Relaxed structures: NaBe2Zn2P3

The Be and Zn atoms of NaBe2Zn2P3 were arranged in different patterns on the sites that they share. All patterns used one cell of 16 atoms with 8 of these sites, and the atoms and the lattice relaxed.

NaBe2Zn2P3 (C2/m), R-3m order with 67% unlike pairs, relaxed in HSE06 (VASP):
{"group": "C2/m", "cell": {"a": 6.781, "b": 3.914, "c": 10.372, "beta": 102.57}, "sites": [["Be", "4i", 0.1978, 0, 0.5936], ["Na", "2a", 0, 0, 0], ["P", "2d", 0, 0.5, 0.5], ["P", "4i", 0.2321, 0.5, 0.1959], ["Zn", "4i", 0.0854, 0.5, 0.7568]]}

NaBe2Zn2P3 (C2/m), R-3m order with 67% unlike pairs, relaxed in PBEsol (VASP):
{"group": "C2/m", "cell": {"a": 6.699, "b": 3.868, "c": 10.318, "beta": 102.54}, "sites": [["Be", "4i", 0.1978, 0, 0.5939], ["Na", "2a", 0, 0, 0], ["P", "2d", 0, 0.5, 0.5], ["P", "4i", 0.2314, 0.5, 0.1939], ["Zn", "4i", 0.0841, 0.5, 0.7528]]}

NaBe2Zn2P3 (C2/m), R-3m order with 67% unlike pairs, relaxed in r2SCAN (VASP):
{"group": "C2/m", "cell": {"a": 6.743, "b": 3.895, "c": 10.319, "beta": 102.62}, "sites": [["Be", "4i", 0.1985, 0, 0.5943], ["Na", "2a", 0, 0, 0], ["P", "2d", 0, 0.5, 0.5], ["P", "4i", 0.231, 0.5, 0.1944], ["Zn", "4i", 0.0862, 0.5, 0.7571]]}

NaBe2Zn2P3 (R-3m), R-3m order with 100% unlike pairs, relaxed in PBEsol (VASP):
{"group": "R-3m", "cell": {"a": 3.798, "c": 62.795}, "sites": [["Be", "6c", 0, 0, 0.1014], ["Be", "6c", 0, 0, 0.2971], ["Na", "3a", 0, 0, 0], ["Na", "3b", 0, 0, 0.5], ["P", "6c", 0, 0, 0.1354], ["P", "6c", 0, 0, 0.2475], ["P", "6c", 0, 0, 0.3654], ["Zn", "6c", 0, 0, 0.2077], ["Zn", "6c", 0, 0, 0.4026]]}

NaBe2Zn2P3 (R-3m), R-3m order with 100% unlike pairs, relaxed in r2SCAN (VASP):
{"group": "R-3m", "cell": {"a": 3.814, "c": 63.113}, "sites": [["Be", "6c", 0, 0, 0.2018], ["Be", "6c", 0, 0, 0.3983], ["Na", "3a", 0, 0, 0], ["Na", "3b", 0, 0, 0.5], ["P", "6c", 0, 0, 0.1346], ["P", "6c", 0, 0, 0.2528], ["P", "6c", 0, 0, 0.3645], ["Zn", "6c", 0, 0, 0.0972], ["Zn", "6c", 0, 0, 0.293]]}

NaBe2Zn2P3 (R3m), R3m order with 67% unlike pairs, relaxed in PBEsol (VASP):
{"group": "R3m", "cell": {"a": 3.808, "c": 62.325}, "sites": [["Be", "3a", 0, 0, 0.101], ["Be", "3a", 0, 0, 0.2023], ["Be", "3a", 0, 0, 0.2919], ["Be", "3a", 0, 0, 0.6003], ["Na", "3a", 0, 0, 0.4992], ["Na", "3a", 0, 0, 0.9971], ["P", "3a", 0, 0, 0.1357], ["P", "3a", 0, 0, 0.2543], ["P", "3a", 0, 0, 0.3637], ["P", "3a", 0, 0, 0.6337], ["P", "3a", 0, 0, 0.7527], ["P", "3a", 0, 0, 0.8661], ["Zn", "3a", 0, 0, 0.4015], ["Zn", "3a", 0, 0, 0.7043], ["Zn", "3a", 0, 0, 0.7925], ["Zn", "3a", 0, 0, 0.9034]]}

NaBe2Zn2P3 (R3m), R3m order with 67% unlike pairs, relaxed in r2SCAN (VASP):
{"group": "R3m", "cell": {"a": 3.829, "c": 62.663}, "sites": [["Be", "3a", 0, 0, 0.1015], ["Be", "3a", 0, 0, 0.2013], ["Be", "3a", 0, 0, 0.2922], ["Be", "3a", 0, 0, 0.6008], ["Na", "3a", 0, 0, 0.4989], ["Na", "3a", 0, 0, 0.9969], ["P", "3a", 0, 0, 0.1359], ["P", "3a", 0, 0, 0.2546], ["P", "3a", 0, 0, 0.3642], ["P", "3a", 0, 0, 0.6339], ["P", "3a", 0, 0, 0.7532], ["P", "3a", 0, 0, 0.8661], ["Zn", "3a", 0, 0, 0.402], ["Zn", "3a", 0, 0, 0.7017], ["Zn", "3a", 0, 0, 0.7931], ["Zn", "3a", 0, 0, 0.9035]]}

NaBe2Zn2P3 (R3m), R3m order with 50% unlike pairs, relaxed in HSE06 (VASP):
{"group": "R3m", "cell": {"a": 3.883, "c": 61.559}, "sites": [["Be", "3a", 0, 0, 0.0994], ["Be", "3a", 0, 0, 0.2062], ["Be", "3a", 0, 0, 0.4017], ["Be", "3a", 0, 0, 0.8986], ["Na", "3a", 0, 0, 0.0024], ["Na", "3a", 0, 0, 0.5007], ["P", "3a", 0, 0, 0.1339], ["P", "3a", 0, 0, 0.2448], ["P", "3a", 0, 0, 0.3669], ["P", "3a", 0, 0, 0.6352], ["P", "3a", 0, 0, 0.7504], ["P", "3a", 0, 0, 0.865], ["Zn", "3a", 0, 0, 0.2964], ["Zn", "3a", 0, 0, 0.5964], ["Zn", "3a", 0, 0, 0.709], ["Zn", "3a", 0, 0, 0.7932]]}

NaBe2Zn2P3 (R3m), R3m order with 50% unlike pairs, relaxed in PBEsol (VASP):
{"group": "R3m", "cell": {"a": 3.844, "c": 61.044}, "sites": [["Be", "3a", 0, 0, 0.0994], ["Be", "3a", 0, 0, 0.2066], ["Be", "3a", 0, 0, 0.4016], ["Be", "3a", 0, 0, 0.8992], ["Na", "3a", 0, 0, 0.0018], ["Na", "3a", 0, 0, 0.5006], ["P", "3a", 0, 0, 0.1344], ["P", "3a", 0, 0, 0.2453], ["P", "3a", 0, 0, 0.3664], ["P", "3a", 0, 0, 0.6354], ["P", "3a", 0, 0, 0.7504], ["P", "3a", 0, 0, 0.8652], ["Zn", "3a", 0, 0, 0.2947], ["Zn", "3a", 0, 0, 0.5968], ["Zn", "3a", 0, 0, 0.7092], ["Zn", "3a", 0, 0, 0.7924]]}

NaBe2Zn2P3 (R3m), R3m order with 50% unlike pairs, relaxed in r2SCAN (VASP):
{"group": "R3m", "cell": {"a": 3.87, "c": 61.185}, "sites": [["Be", "3a", 0, 0, 0.1015], ["Be", "3a", 0, 0, 0.5985], ["Be", "3a", 0, 0, 0.7937], ["Be", "3a", 0, 0, 0.9007], ["Na", "3a", 0, 0, 0.4994], ["Na", "3a", 0, 0, 0.9978], ["P", "3a", 0, 0, 0.1353], ["P", "3a", 0, 0, 0.2497], ["P", "3a", 0, 0, 0.3649], ["P", "3a", 0, 0, 0.6335], ["P", "3a", 0, 0, 0.7549], ["P", "3a", 0, 0, 0.8659], ["Zn", "3a", 0, 0, 0.2065], ["Zn", "3a", 0, 0, 0.2914], ["Zn", "3a", 0, 0, 0.4036], ["Zn", "3a", 0, 0, 0.7031]]}
